Relaxed surfaces of TlRh2O4 (P21/m)

Miller indices refer to the conventional cell with roughly a = 5.3 Å, b = 6.1 Å, c = 6.6 Å, beta = 105.5°. A slab's termination, or an adsorbate's site, needn't be the most stable one. Unless it was free, the lattice is the bulk crystal's, which may come from another functional.

A (001) slab (16 O, 8 Rh and 4 Tl atoms), relaxed in r2SCAN:
28
Lattice="5.3091 0 0 0 6.1341 0 0 0 27.1121" pbc="T T F"
Tl 2.806 1.534 7.499
O 1.92 0.017 9.352
O 4.541 1.534 9.366
O 1.92 3.05 9.352
O 4.557 4.601 9.451
Rh 1.02 1.534 10.346
Rh 1.031 4.601 10.333
Rh 3.675 3.07 10.37
Rh 3.675 6.132 10.37
O 2.781 1.534 11.334
O 0.149 3.077 11.326
O 2.788 4.601 11.339
O 0.149 6.124 11.326
Tl 4.403 4.601 13.509
Tl 1.291 1.534 13.604
O 0.237 0.01 15.786
O 2.906 1.534 15.773
O 0.237 3.057 15.786
O 2.913 4.601 15.778
Rh 2.02 0.003 16.742
Rh 2.02 3.065 16.742
Rh 4.664 1.534 16.779
Rh 4.674 4.601 16.766
O 1.138 1.534 17.662
O 1.154 4.601 17.746
O 3.774 3.084 17.76
O 3.774 6.117 17.76
Tl 2.889 4.601 19.613

A (001) slab (16 O, 8 Rh and 4 Tl atoms), relaxed in r2SCAN:
28
Lattice="5.3091 0 0 0 6.1341 0 0 0 27.2592" pbc="T T F"
Tl 1.017 4.601 7.546
O 1.865 3.1 9.444
O 1.865 6.101 9.444
O 4.512 1.534 9.494
O 4.575 4.601 9.451
Rh 0.976 1.534 10.391
Rh 3.65 3.071 10.415
Rh 3.65 6.131 10.415
Rh 1.001 4.601 10.512
O 0.099 0.027 11.426
O 2.752 1.534 11.357
O 0.099 3.041 11.426
O 2.79 4.601 11.432
Tl 4.388 4.601 13.604
Tl 1.307 1.534 13.656
O 2.905 1.534 15.828
O 0.286 3.094 15.834
O 0.286 6.108 15.834
O 2.943 4.601 15.902
Rh 4.693 1.534 16.747
Rh 2.045 0.004 16.844
Rh 2.045 3.064 16.844
Rh 4.718 4.601 16.868
O 3.83 0.033 17.815
O 1.12 1.534 17.809
O 3.83 3.034 17.815
O 1.183 4.601 17.765
Tl 4.677 1.534 19.714
